Relaxed structures from a DFT study of a vacancy of S in free-standing monolayer 1T-SnS2

They can include metastable forms and reference structures, such as a clean host or a free molecule. Learned potentials proposed many of the starting structures, and made any amorphous part.

A slab (S71Sn36, charge +1, net moment 1 μB), relaxed in rev-vdW-DF2:
107
Lattice="22.0974 0 0 -11.0487 19.1369 0 0 0 19" pbc="T T F"
S 3.824 4.348 7.868
S 11.035 16.839 7.869
S 20.24 1.049 8.039
S 1.765 1.107 7.963
S 5.526 1.073 7.998
S 0.003 4.271 8.039
S 7.416 4.266 8.032
S 5.55 7.478 8.048
S 9.188 13.78 8.048
S 12.902 13.77 8.031
S -7.375 17.003 7.998
S 9.211 1.068 8.072
S 12.892 1.064 8.107
S 16.564 1.075 8.113
S 14.753 4.248 8.131
S 11.073 4.253 8.092
S -1.857 7.442 8.112
S 9.231 7.444 8.074
S 12.909 7.43 8.105
S 16.587 7.424 8.13
S 1.835 7.454 8.07
S -3.683 10.628 8.105
S -0.012 10.637 8.097
S 3.684 10.638 8.092
S 7.369 10.629 8.081
S 11.058 10.609 8.074
S 14.742 10.609 8.091
S -5.527 13.815 8.07
S -1.847 13.823 8.091
S 1.835 13.825 8.097
S 5.518 13.816 8.093
S -3.688 17.013 8.058
S -0.004 17.014 8.092
S 3.672 17.017 8.099
S 7.351 17.009 8.071
S 18.438 4.238 8.166
Sn 2.02 3.346 9.194
Sn 11.002 18.903 9.195
Sn 3.677 0.003 9.447
Sn 7.365 -0.002 9.53
Sn 5.576 3.203 9.469
Sn 3.715 6.442 9.509
Sn 7.388 6.39 9.537
Sn 11.049 12.732 9.537
Sn -5.524 15.948 9.53
Sn 9.168 15.887 9.511
Sn 12.904 15.894 9.468
Sn 11.045 -0.001 9.578
Sn 9.225 3.192 9.556
Sn 12.89 3.187 9.598
Sn 16.556 3.181 9.636
Sn -3.685 6.397 9.635
Sn -0.005 6.402 9.575
Sn 11.06 6.377 9.58
Sn 14.736 6.375 9.615
Sn -5.523 9.569 9.596
Sn -1.842 9.579 9.594
Sn 1.839 9.588 9.572
Sn 5.534 9.584 9.57
Sn 9.215 9.563 9.568
Sn 12.897 9.558 9.58
Sn 7.357 12.741 9.57
Sn 14.738 12.741 9.554
Sn -3.685 12.761 9.576
Sn -0.006 12.765 9.583
Sn 3.674 12.762 9.581
Sn -1.846 15.949 9.57
Sn 1.832 15.947 9.584
Sn 5.505 15.939 9.574
Sn 3.673 19.131 9.596
Sn 7.342 19.128 9.576
Sn 20.207 3.216 9.659
S 3.564 2.171 10.864
S 1.87 5.225 10.941
S 9.3 18.093 10.942
S -9.306 18.153 10.864
S 7.322 2.129 11.01
S 5.507 5.301 10.976
S 9.194 5.312 11.044
S 3.688 8.493 11.047
S 7.366 8.496 11.045
S 9.215 11.698 11.046
S 12.887 11.707 11.043
S -7.39 14.919 11.009
S -3.707 14.904 11.045
S 7.379 14.884 11.049
S 11.053 14.905 10.976
S -5.579 18.105 10.987
S -1.872 18.083 11.046
S 11.024 2.123 11.067
S 14.714 2.112 11.098
S 18.358 2.057 11.132
S 12.883 5.314 11.085
S 16.581 5.311 11.112
S -1.81 5.398 11.131
S -3.68 8.526 11.096
S 0.021 8.507 11.067
S 11.048 8.505 11.062
S 14.729 8.512 11.084
S -5.534 11.717 11.065
S -1.844 11.706 11.072
S 1.841 11.699 11.067
S 5.525 11.694 11.066
S -0.012 14.89 11.067
S 3.678 14.881 11.069
S 1.83 18.069 11.074
S 5.533 18.053 11.069

A slab (S71Sn36), relaxed in rev-vdW-DF2:
107
Lattice="22.0974 0 0 -11.0487 19.1369 0 0 0 19" pbc="T T F"
S -0.001 4.146 7.833
S 3.857 4.325 7.778
S 18.241 4.324 7.78
S -1.86 7.432 7.89
S 1.858 7.432 7.889
S 1.918 1.018 7.967
S 5.549 1.036 8.013
S 16.547 1.036 8.012
S 20.178 1.018 7.969
S 9.22 1.059 8.021
S 12.875 1.059 8.02
S 7.417 4.257 7.977
S 11.048 4.262 8.014
S 14.679 4.257 7.977
S 5.57 7.484 7.95
S 9.224 7.475 8.01
S 12.871 7.475 8.01
S 16.526 7.484 7.951
S -3.694 10.63 7.989
S -0.001 10.619 7.964
S 3.692 10.63 7.989
S 7.388 10.674 8.037
S 14.708 10.674 8.038
S -1.844 13.806 8.014
S 1.843 13.805 8.014
S -3.683 16.983 8.031
S -0.001 16.995 8.018
S 3.682 16.983 8.03
S 11.048 10.687 8.072
S -5.531 13.824 8.052
S 5.53 13.824 8.051
S 9.235 13.9 8.142
S 12.861 13.9 8.143
S -7.381 16.984 8.095
S 7.38 16.985 8.095
S 11.048 17.235 8.375
Sn 2.068 3.211 9.064
Sn 20.029 3.21 9.069
Sn 0 6.333 9.313
Sn 5.594 3.171 9.438
Sn 16.501 3.171 9.437
Sn 3.717 6.393 9.368
Sn 18.378 6.393 9.369
Sn -1.84 9.55 9.432
Sn 1.838 9.55 9.432
Sn 9.225 3.19 9.501
Sn 12.871 3.19 9.501
Sn 7.386 6.392 9.461
Sn 11.048 6.394 9.501
Sn 14.71 6.392 9.461
Sn 5.535 9.581 9.478
Sn 9.214 9.595 9.526
Sn 12.882 9.595 9.526
Sn 16.561 9.581 9.479
Sn -0.001 12.742 9.485
Sn -3.684 12.751 9.504
Sn 3.683 12.751 9.504
Sn -1.84 15.934 9.506
Sn 1.838 15.934 9.505
Sn 5.522 15.949 9.55
Sn -7.368 19.122 9.535
Sn -3.666 19.121 9.503
Sn -0.001 19.123 9.505
Sn 3.664 19.121 9.502
Sn 7.366 19.122 9.536
Sn -7.371 12.782 9.558
Sn 7.37 12.782 9.557
Sn 11.048 12.8 9.614
Sn -5.524 15.949 9.551
Sn -9.212 16.005 9.693
Sn 9.21 16.004 9.693
Sn -0.001 0.191 10.032
S -1.814 5.157 10.735
S 1.813 5.156 10.734
S 3.64 2.22 10.874
S 18.453 2.22 10.875
S 5.506 5.312 10.891
S 16.589 5.312 10.892
S -3.657 8.446 10.913
S -0.001 8.41 10.872
S 3.655 8.446 10.913
S 7.373 2.146 10.98
S 11.048 2.128 10.994
S 14.722 2.145 10.979
S 9.201 5.326 10.974
S 12.895 5.326 10.974
S 7.352 8.494 10.972
S 11.048 8.505 11.002
S 14.744 8.494 10.972
S -1.831 11.644 10.957
S 1.83 11.644 10.957
S -5.497 11.659 10.999
S 5.496 11.659 10.998
S -3.66 14.866 11.006
S -0.001 14.859 10.984
S 3.659 14.866 11.005
S -5.476 18.101 11.009
S -1.825 18.066 10.993
S 1.824 18.066 10.992
S 5.473 18.101 11.008
S 9.193 11.683 11.051
S 12.903 11.682 11.051
S -7.314 14.853 11.075
S 7.312 14.853 11.074
S 11.048 14.882 11.158
S -8.966 18.023 11.222
S 8.964 18.022 11.222

A slab (S71Sn36, charge -1, net moment 1 μB), relaxed in rev-vdW-DF2:
107
Lattice="22.0974 0 0 -11.0487 19.1369 0 0 0 19" pbc="T T F"
S 0.019 4.157 7.828
S 3.851 4.328 7.783
S 18.246 4.318 7.802
S -1.864 7.435 7.898
S 1.86 7.417 7.894
S 1.916 1.023 7.963
S 5.553 1.027 8.015
S 12.876 1.049 8.028
S 16.541 1.037 8.017
S 20.173 0.993 7.955
S 9.22 1.06 8.03
S 7.434 4.261 7.984
S 11.042 4.266 8.026
S 14.691 4.259 7.987
S 5.57 7.484 7.959
S 9.229 7.462 8.02
S 12.87 7.474 8.024
S 16.528 7.468 7.96
S -3.687 10.634 7.997
S -0.015 10.625 7.97
S 3.702 10.632 7.995
S 7.38 10.674 8.044
S 14.698 10.676 8.047
S -1.845 13.798 8.021
S 1.839 13.806 8.021
S -3.692 16.988 8.036
S 0.006 16.998 8.026
S 3.67 16.987 8.034
S 11.056 10.686 8.08
S -5.535 13.826 8.059
S 5.529 13.812 8.055
S 9.233 13.896 8.144
S 12.861 13.889 8.144
S -7.376 16.988 8.096
S 7.383 16.986 8.094
S 11.042 17.232 8.365
Sn 2.063 3.216 9.069
Sn 20.053 3.196 9.091
Sn -0.005 6.331 9.328
Sn 5.594 3.175 9.442
Sn 16.51 3.17 9.448
Sn 3.715 6.394 9.376
Sn 18.384 6.389 9.383
Sn -1.842 9.546 9.441
Sn 1.834 9.546 9.439
Sn 9.226 3.19 9.512
Sn 12.874 3.19 9.514
Sn 7.386 6.391 9.472
Sn 11.049 6.393 9.516
Sn 14.713 6.39 9.475
Sn 5.533 9.579 9.488
Sn 9.213 9.592 9.537
Sn 12.882 9.592 9.538
Sn 16.561 9.578 9.491
Sn -3.686 12.749 9.514
Sn -0.003 12.739 9.493
Sn 3.68 12.747 9.511
Sn -1.841 15.933 9.514
Sn 1.837 15.933 9.513
Sn -7.37 19.126 9.535
Sn -3.667 19.122 9.508
Sn 0 19.123 9.516
Sn 3.666 19.122 9.508
Sn 7.366 19.124 9.534
Sn -7.373 12.781 9.564
Sn 7.367 12.779 9.562
Sn 11.046 12.798 9.619
Sn 5.52 15.947 9.553
Sn -5.525 15.95 9.556
Sn -9.216 16.007 9.69
Sn 9.208 16.005 9.688
Sn -0.009 0.201 10.01
S 1.82 5.156 10.746
S -1.822 5.191 10.763
S 3.624 2.213 10.878
S 18.441 2.206 10.891
S 5.502 5.323 10.903
S 16.591 5.309 10.906
S -3.651 8.443 10.925
S -0.014 8.409 10.886
S 3.666 8.441 10.924
S 7.378 2.139 10.988
S 11.038 2.123 11.008
S 14.735 2.139 10.99
S 9.202 5.324 10.987
S 12.894 5.337 10.991
S 7.341 8.493 10.984
S 11.056 8.502 11.017
S 14.732 8.493 10.987
S -1.832 11.643 10.967
S -5.504 11.674 11.011
S 1.826 11.655 10.967
S 5.497 11.658 11.006
S -3.673 14.865 11.014
S 0.006 14.853 10.993
S 3.651 14.862 11.012
S -5.478 18.101 11.012
S -1.83 18.074 11.002
S 1.827 18.064 11.001
S 5.475 18.106 11.012
S 9.189 11.694 11.06
S 12.901 11.685 11.059
S 7.322 14.849 11.077
S -7.317 14.857 11.077
S 11.04 14.884 11.157
S -8.978 18.037 11.217
S 8.974 18.022 11.216

A slab (S71Sn36, charge -2), relaxed in rev-vdW-DF2:
107
Lattice="22.0974 0 0 -11.0487 19.1369 0 0 0 19" pbc="T T F"
S 3.879 4.367 7.794
S 1.905 1.085 7.889
S 0.051 4.298 7.889
S 20.053 0.947 8.026
S 5.536 1.056 7.974
S 9.222 1.071 8.027
S 7.438 4.271 7.992
S -1.869 7.436 8.028
S 1.841 7.457 7.977
S 5.575 7.496 7.994
S -3.686 10.626 8.036
S -0.024 10.634 8.006
S 3.697 10.641 8.031
S -5.53 13.821 8.035
S -1.854 13.813 8.022
S 1.835 13.815 8.034
S -7.385 16.989 8.025
S -3.692 16.988 8.002
S -0.008 17.008 8.032
S 12.869 1.056 8.074
S 16.523 1.052 8.128
S 14.772 4.242 8.13
S 11.079 4.256 8.067
S 12.918 7.443 8.092
S 16.589 7.402 8.108
S 9.24 7.462 8.05
S 14.729 10.63 8.072
S 7.383 10.656 8.069
S 11.063 10.656 8.092
S 5.508 13.806 8.076
S 9.218 13.862 8.131
S 12.863 13.855 8.107
S 3.653 16.993 8.07
S 7.331 16.973 8.129
S 18.482 4.183 8.231
S 11.021 17.105 8.231
Sn 2.02 3.293 9.027
Sn 5.568 3.188 9.424
Sn 3.704 6.417 9.426
Sn 3.638 0.01 9.461
Sn 9.224 3.192 9.522
Sn -0.014 6.335 9.464
Sn 7.388 6.392 9.493
Sn -1.838 9.541 9.508
Sn -5.514 9.557 9.547
Sn 1.836 9.564 9.482
Sn 5.534 9.582 9.525
Sn -0.009 12.746 9.501
Sn -7.371 12.773 9.545
Sn -3.693 12.752 9.513
Sn 3.674 12.753 9.532
Sn -1.856 15.945 9.499
Sn 1.829 15.94 9.525
Sn -5.546 15.964 9.505
Sn -3.69 19.134 9.477
Sn -0.009 19.132 9.529
Sn 12.901 3.182 9.575
Sn -3.642 6.33 9.619
Sn 11.07 6.384 9.555
Sn 14.76 6.363 9.6
Sn 9.222 9.585 9.556
Sn 12.899 9.574 9.567
Sn 7.364 12.772 9.577
Sn 11.049 12.791 9.6
Sn 5.507 15.938 9.582
Sn -9.229 16.007 9.618
Sn 3.666 19.127 9.581
Sn 7.34 19.122 9.617
Sn 16.598 3.15 9.656
Sn 9.186 15.989 9.657
Sn 22.003 0.153 9.752
Sn 20.34 3.032 9.751
S 3.591 2.22 10.819
S 1.877 5.188 10.82
S 5.523 5.314 10.916
S 11.007 2.119 11.029
S 7.343 2.151 10.969
S 9.196 5.32 11.006
S -3.678 8.526 11.024
S 0.039 8.491 10.958
S 3.693 8.472 10.972
S 7.364 8.493 11.007
S 11.052 8.507 11.043
S -5.511 11.703 11.017
S -1.842 11.684 10.988
S 1.836 11.684 10.99
S 5.498 11.663 11.032
S -7.345 14.879 11.023
S -3.693 14.891 10.986
S -0.021 14.873 10.991
S 3.639 14.852 11.032
S -5.516 18.115 10.954
S -1.854 18.075 10.986
S 1.79 18.052 11.03
S 14.67 2.127 11.089
S 12.879 5.325 11.061
S 16.568 5.317 11.112
S -1.761 5.532 11.124
S 14.732 8.515 11.053
S 9.21 11.681 11.062
S 12.899 11.69 11.053
S 7.336 14.831 11.09
S 11.048 14.88 11.112
S -8.978 18.035 11.122
S 5.457 18.035 11.073
S 18.237 2.01 11.206
S 9.017 17.978 11.206
